Relaxed structures: P63/mmc Cr2AlC(0001) on P63/mmc Ta3AlC2(0001)

9 cells of Cr2AlC(0001) on 7 of Ta3AlC2(0001), with [2-1-10] along [5-4-10]; the film is strained by −3.8% and −3.8% in the plane and +1.8% along its normal. The learned potential PET-MAD placed the film on the substrate, for up to three pairs of terminations. DFT then relaxed up to 6 Å on each side of the interface, with the rest of the substrate held and the rest of the film rigid, and the same atoms of each slab alone.

The interface (32 Al, 46 C, 36 Cr and 42 Ta atoms), relaxed in r2SCAN+rVV10:
156
Lattice="-1.5407 8.0054 0 -6.1626 -5.337 0 0 0 43.2" pbc="T T F"
Al -4.622 -2.675 6.565
Al -6.162 -0.006 6.565
Al -3.081 -0.006 6.565
Al -4.622 2.662 6.565
Al -1.54 2.662 6.565
Al -3.081 5.331 6.565
Al -1.54 7.999 6.565
Ta -6.166 -3.557 8.761
Ta -4.625 -0.888 8.761
Ta -1.544 -0.888 8.761
Ta -6.166 1.78 8.761
Ta -3.085 1.78 8.761
Ta -4.625 4.449 8.761
Ta -1.544 4.449 8.761
C -6.164 -1.779 10.005
C -3.083 -1.779 10.005
C -4.624 0.889 10.005
C -1.542 0.889 10.005
C -6.164 3.558 10.005
C -3.083 3.558 10.005
C -1.542 6.226 10.005
Ta -4.622 -2.668 11.316
Ta -6.163 0 11.316
Ta -3.081 0 11.316
Ta 0 0 11.316
Ta -4.622 2.669 11.316
Ta -1.541 2.668 11.316
Ta -3.081 5.337 11.316
C -6.163 -3.558 12.623
C -4.622 -0.889 12.623
C -1.541 -0.889 12.623
C -6.163 1.779 12.623
C -3.081 1.779 12.623
C -4.622 4.448 12.623
C -1.541 4.447 12.623
Ta -6.163 -1.779 13.891
Ta -3.081 -1.779 13.891
Ta -4.622 0.89 13.891
Ta -1.541 0.889 13.891
Ta -6.163 3.558 13.891
Ta -3.081 3.558 13.891
Ta -1.541 6.227 13.891
Al -4.622 -2.668 16.105
Al -6.163 0 16.105
Al -3.081 0 16.105
Al 0 0 16.105
Al -4.622 2.669 16.105
Al -1.541 2.668 16.105
Al -3.081 5.337 16.105
Ta -6.163 -1.779 18.318
Ta -3.081 -1.779 18.318
Ta -4.622 0.89 18.318
Ta -1.541 0.889 18.318
Ta -6.163 3.558 18.318
Ta -3.081 3.558 18.318
Ta -1.541 6.227 18.318
C -6.16 -3.561 19.571
C -4.624 -0.888 19.569
C -1.541 -0.886 19.571
C -6.164 1.776 19.572
C -3.082 1.78 19.569
C -4.621 4.453 19.57
C -1.547 4.451 19.57
Ta -4.627 -2.668 20.9
Ta -6.172 -0.009 20.875
Ta -3.088 0 20.89
Ta -7.696 2.666 20.882
Ta -4.625 2.674 20.887
Ta -1.54 2.663 20.891
Ta -3.087 5.348 20.874
C -6.18 -1.814 22.205
C -3.104 -1.748 22.205
C -4.622 0.896 22.172
C -1.552 0.887 22.175
C -6.125 3.556 22.208
C -3.079 3.552 22.176
C -1.545 6.226 22.212
Ta -6.146 -3.653 23.458
Ta -4.713 -0.858 23.456
Ta -1.55 -0.861 23.472
Ta -6.141 1.766 23.47
Ta -3.085 1.781 23.453
Ta -1.56 4.426 23.472
Ta -4.555 4.509 23.459
Cr -2.024 0.595 25.738
Cr -4.637 1.472 25.723
Cr -2.576 3.294 25.726
Cr -6.15 -2.866 25.816
Cr -4.026 -1.234 25.814
Cr -6.615 -0.253 25.758
Cr -7.251 2.409 25.766
Cr -5.217 4.13 25.822
Cr -3.071 5.863 25.767
C -5.186 -4.131 26.931
C -3.054 -2.41 26.938
C -5.61 -1.43 26.928
C -1.043 -0.605 26.89
C -3.577 0.301 26.861
C -6.166 1.227 26.884
C -1.539 2.108 26.86
C -4.123 2.968 26.86
C -2.017 4.748 26.889
Cr -4.617 -2.652 28.037
Cr -2.556 -0.876 28.023
Cr -5.106 0.04 28.005
Cr -0.546 0.915 28.01
Cr -3.077 1.797 27.99
Cr -5.651 2.676 28.017
Cr -1.024 3.584 28.022
Cr -3.575 4.427 28.014
Cr -1.534 6.241 28.002
Al -6.162 -2.957 30.123
Al -4.105 -1.171 30.123
Al -6.67 -0.283 30.114
Al -2.059 0.601 30.12
Al -4.617 1.499 30.119
Al -7.193 2.382 30.115
Al -2.559 3.264 30.121
Al -5.128 4.157 30.121
Al -3.075 5.934 30.114
Cr -4.617 -2.654 32.22
Cr -2.563 -0.875 32.22
Cr -5.131 0.015 32.22
Cr -0.509 0.904 32.22
Cr -3.076 1.793 32.22
Cr -5.644 2.683 32.22
Cr -1.022 3.572 32.22
Cr -3.59 4.462 32.22
Cr -1.536 6.241 32.22
C -5.131 -4.137 33.337
C -3.077 -2.358 33.337
C -5.645 -1.468 33.337
C -1.023 -0.579 33.337
C -3.59 0.311 33.337
C -6.158 1.2 33.337
C -1.536 2.09 33.337
C -4.104 2.979 33.337
C -2.05 4.758 33.337
Cr -6.158 -2.951 34.438
Cr -4.104 -1.172 34.438
Cr -6.671 -0.283 34.438
Cr -2.05 0.607 34.438
Cr -4.617 1.496 34.438
Cr -7.185 2.386 34.438
Cr -2.563 3.275 34.438
Cr -5.131 4.165 34.438
Cr -3.077 5.944 34.438
Al -4.619 -2.653 36.614
Al -2.564 -0.874 36.614
Al -5.132 0.016 36.614
Al -0.51 0.905 36.614
Al -3.078 1.795 36.614
Al -5.646 2.684 36.614
Al -1.024 3.574 36.614
Al -3.591 4.463 36.614
Al -1.537 6.242 36.614

The strained slab of P63/mmc Cr2AlC(0001) alone (18 Al, 18 C and 36 Cr atoms), relaxed in r2SCAN+rVV10:
72
Lattice="-1.5407 8.0054 0 -6.1626 -5.337 0 0 0 24" pbc="T T F"
Cr -6.17 -2.973 6.622
Cr -4.116 -1.194 6.622
Cr -6.684 -0.305 6.622
Cr -2.062 0.585 6.622
Cr -4.63 1.474 6.622
Cr -7.197 2.364 6.622
Cr -2.575 3.253 6.622
Cr -5.143 4.143 6.622
Cr -3.089 5.922 6.622
C -5.141 -4.153 7.684
C -3.087 -2.374 7.684
C -5.654 -1.484 7.684
C -1.032 -0.595 7.684
C -3.6 0.295 7.684
C -6.168 1.184 7.684
C -1.546 2.074 7.684
C -4.114 2.963 7.684
C -2.06 4.742 7.684
Cr -4.626 -2.667 8.815
Cr -2.572 -0.888 8.815
Cr -5.139 0.002 8.815
Cr -0.518 0.891 8.815
Cr -3.085 1.781 8.815
Cr -5.653 2.67 8.815
Cr -1.031 3.56 8.815
Cr -3.599 4.449 8.815
Cr -1.545 6.228 8.815
Al -6.17 -2.973 10.919
Al -4.116 -1.194 10.919
Al -6.684 -0.305 10.919
Al -2.062 0.585 10.919
Al -4.63 1.474 10.919
Al -7.197 2.364 10.919
Al -2.575 3.253 10.919
Al -5.143 4.143 10.919
Al -3.089 5.922 10.919
Cr -4.628 -2.671 13.019
Cr -2.573 -0.892 13.019
Cr -5.141 -0.003 13.019
Cr -0.519 0.887 13.019
Cr -3.087 1.776 13.019
Cr -5.655 2.666 13.019
Cr -1.033 3.555 13.019
Cr -3.601 4.445 13.019
Cr -1.546 6.224 13.019
C -5.142 -4.154 14.136
C -3.087 -2.375 14.136
C -5.655 -1.485 14.136
C -1.033 -0.596 14.136
C -3.601 0.294 14.136
C -6.169 1.183 14.136
C -1.547 2.073 14.136
C -4.115 2.962 14.136
C -2.06 4.741 14.136
Cr -6.169 -2.969 15.236
Cr -4.114 -1.19 15.236
Cr -6.682 -0.3 15.236
Cr -2.06 0.589 15.236
Cr -4.628 1.479 15.236
Cr -7.196 2.368 15.236
Cr -2.574 3.258 15.236
Cr -5.141 4.147 15.236
Cr -3.087 5.926 15.236
Al -4.629 -2.67 17.412
Al -2.575 -0.891 17.412
Al -5.143 -0.001 17.412
Al -0.521 0.888 17.412
Al -3.088 1.777 17.412
Al -5.656 2.667 17.412
Al -1.034 3.556 17.412
Al -3.602 4.446 17.412
Al -1.548 6.225 17.412

The interface (32 Al, 46 C, 36 Cr and 42 Ta atoms), relaxed in r2SCAN+rVV10:
156
Lattice="-1.5407 8.0054 0 -6.1626 -5.337 0 0 0 43.2" pbc="T T F"
Al -4.622 -2.675 6.571
Al -6.162 -0.006 6.571
Al -3.081 -0.006 6.571
Al -4.622 2.662 6.571
Al -1.54 2.662 6.571
Al -3.081 5.331 6.571
Al -1.54 7.999 6.571
Ta -6.166 -3.557 8.767
Ta -4.625 -0.888 8.767
Ta -1.544 -0.888 8.767
Ta -6.166 1.78 8.767
Ta -3.085 1.78 8.767
Ta -4.625 4.449 8.767
Ta -1.544 4.449 8.767
C -6.164 -1.779 10.011
C -3.083 -1.779 10.011
C -4.624 0.889 10.011
C -1.542 0.889 10.011
C -6.164 3.558 10.011
C -3.083 3.558 10.011
C -1.542 6.226 10.011
Ta -4.622 -2.668 11.322
Ta -6.163 0 11.322
Ta -3.081 0 11.322
Ta 0 0 11.322
Ta -4.622 2.669 11.322
Ta -1.541 2.668 11.322
Ta -3.081 5.337 11.322
C -6.163 -3.558 12.63
C -4.622 -0.889 12.63
C -1.541 -0.889 12.63
C -6.163 1.779 12.63
C -3.081 1.779 12.63
C -4.622 4.448 12.63
C -1.541 4.447 12.63
Ta -6.163 -1.779 13.898
Ta -3.081 -1.779 13.898
Ta -4.622 0.89 13.898
Ta -1.541 0.889 13.898
Ta -6.163 3.558 13.898
Ta -3.081 3.558 13.898
Ta -1.541 6.227 13.898
Al -4.622 -2.668 16.111
Al -6.163 0 16.111
Al -3.081 0 16.111
Al 0 0 16.111
Al -4.622 2.669 16.111
Al -1.541 2.668 16.111
Al -3.081 5.337 16.111
Ta -6.163 -1.779 18.324
Ta -3.081 -1.779 18.324
Ta -4.622 0.89 18.324
Ta -1.541 0.889 18.324
Ta -6.163 3.558 18.324
Ta -3.081 3.558 18.324
Ta -1.541 6.227 18.324
C -6.161 -3.553 19.586
C -4.616 -0.892 19.587
C -1.538 -0.89 19.587
C -6.16 1.778 19.587
C -3.079 1.778 19.591
C -4.623 4.445 19.586
C -1.539 4.446 19.587
Ta -6.158 -5.333 20.907
Ta -4.62 -2.673 20.901
Ta -6.158 -0.005 20.904
Ta -3.081 -0.005 20.91
Ta -4.62 2.668 20.908
Ta -1.537 2.666 20.91
Ta -3.082 5.335 20.908
C -6.158 -1.762 22.209
C -3.06 -1.795 22.211
C -4.61 0.87 22.223
C -1.529 0.896 22.224
C -6.175 3.543 22.21
C -3.091 3.553 22.221
C -1.536 6.225 22.174
Ta -1.495 -0.884 23.448
Ta -6.163 1.727 23.447
Ta -1.562 4.471 23.448
Ta -6.147 -3.507 23.476
Ta -4.571 -0.94 23.473
Ta -3.074 1.772 23.474
Ta -4.668 4.416 23.47
Al -4.623 -2.677 25.806
Al -1.541 6.223 25.819
Al -2.64 -0.895 25.895
Al -5.221 0.155 25.877
Al -0.619 0.728 25.886
Al -5.623 2.718 25.9
Al -0.999 3.483 25.894
Al -3.414 4.429 25.884
Al -3.088 1.768 26.122
Cr -6.167 -2.981 27.996
Cr -4.121 -1.201 28
Cr -6.676 -0.305 28.015
Cr -7.206 2.361 28.014
Cr -2.565 3.258 28.049
Cr -5.141 4.15 27.993
Cr -3.084 5.913 28.01
Cr -2.062 0.57 28.052
Cr -4.638 1.475 28.05
C -5.134 -4.16 29.115
C -3.086 -2.375 29.117
C -5.658 -1.494 29.118
C -1.028 -0.609 29.14
C -3.606 0.286 29.144
C -6.178 1.179 29.139
C -1.541 2.065 29.142
C -4.114 2.966 29.14
C -2.055 4.744 29.138
Cr -4.624 -2.674 30.23
Cr -2.578 -0.896 30.249
Cr -5.145 -0.007 30.249
Cr -0.51 0.884 30.248
Cr -5.651 2.673 30.247
Cr -1.024 3.549 30.246
Cr -3.6 4.451 30.25
Cr -3.086 1.776 30.259
Cr -1.545 6.222 30.254
Al -6.168 -2.974 32.346
Al -4.114 -1.195 32.346
Al -6.681 -0.305 32.346
Al -2.059 0.584 32.346
Al -4.627 1.474 32.346
Al -7.195 2.363 32.346
Al -2.573 3.252 32.346
Al -5.141 4.142 32.346
Al -3.086 5.921 32.346
Cr -4.627 -2.674 34.45
Cr -2.572 -0.895 34.45
Cr -5.14 -0.005 34.45
Cr -0.518 0.884 34.45
Cr -3.086 1.774 34.45
Cr -5.654 2.663 34.45
Cr -1.032 3.553 34.45
Cr -3.599 4.442 34.45
Cr -1.545 6.221 34.45
C -5.14 -4.157 35.592
C -3.086 -2.378 35.592
C -5.654 -1.488 35.592
C -1.032 -0.599 35.592
C -3.599 0.291 35.592
C -6.167 1.18 35.592
C -1.545 2.07 35.592
C -4.113 2.959 35.592
C -2.059 4.738 35.592
Cr -6.167 -2.97 36.671
Cr -4.112 -1.191 36.671
Cr -6.68 -0.301 36.671
Cr -2.058 0.588 36.671
Cr -4.626 1.478 36.671
Cr -7.194 2.367 36.671
Cr -2.572 3.257 36.671
Cr -5.14 4.146 36.671
Cr -3.085 5.925 36.671

The strained slab of P63/mmc Cr2AlC(0001) alone (18 Al, 18 C and 36 Cr atoms), relaxed in r2SCAN+rVV10:
72
Lattice="-1.5407 8.0054 0 -6.1626 -5.337 0 0 0 24" pbc="T T F"
Al -4.624 -2.667 6.639
Al -2.569 -0.888 6.639
Al -5.137 0.001 6.638
Al -0.515 0.891 6.638
Al -3.083 1.78 6.639
Al -5.651 2.669 6.639
Al -1.029 3.559 6.638
Al -3.596 4.448 6.639
Al -1.542 6.227 6.639
Cr -6.169 -2.976 8.753
Cr -4.114 -1.197 8.753
Cr -6.682 -0.308 8.753
Cr -2.06 0.582 8.753
Cr -4.628 1.471 8.753
Cr -7.196 2.361 8.753
Cr -2.574 3.25 8.753
Cr -5.141 4.14 8.753
Cr -3.087 5.918 8.753
C -5.14 -4.157 9.872
C -3.085 -2.378 9.872
C -5.653 -1.488 9.871
C -1.031 -0.599 9.871
C -3.599 0.291 9.871
C -6.167 1.18 9.871
C -1.545 2.07 9.872
C -4.112 2.959 9.872
C -2.058 4.738 9.871
Cr -4.623 -2.667 10.988
Cr -2.569 -0.888 10.988
Cr -5.137 0.002 10.988
Cr -0.515 0.891 10.988
Cr -3.083 1.781 10.988
Cr -5.65 2.67 10.988
Cr -1.028 3.56 10.988
Cr -3.596 4.449 10.988
Cr -1.542 6.228 10.988
Al -6.166 -2.969 13.087
Al -4.112 -1.19 13.087
Al -6.679 -0.301 13.087
Al -2.057 0.589 13.087
Al -4.625 1.478 13.087
Al -7.193 2.367 13.087
Al -2.571 3.257 13.087
Al -5.139 4.147 13.087
Al -3.084 5.926 13.087
Cr -4.625 -2.67 15.192
Cr -2.571 -0.89 15.192
Cr -5.138 -0.001 15.192
Cr -0.516 0.888 15.192
Cr -3.084 1.778 15.192
Cr -5.652 2.668 15.192
Cr -1.03 3.557 15.192
Cr -3.598 4.447 15.192
Cr -1.543 6.225 15.192
C -5.138 -4.152 16.333
C -3.084 -2.373 16.333
C -5.652 -1.484 16.333
C -1.03 -0.594 16.333
C -3.598 0.295 16.333
C -6.165 1.185 16.333
C -1.543 2.074 16.333
C -4.111 2.964 16.333
C -2.057 4.743 16.333
Cr -6.165 -2.965 17.412
Cr -4.111 -1.186 17.412
Cr -6.678 -0.297 17.412
Cr -2.056 0.593 17.412
Cr -4.624 1.482 17.412
Cr -7.192 2.372 17.412
Cr -2.57 3.261 17.412
Cr -5.138 4.151 17.412
Cr -3.083 5.93 17.412
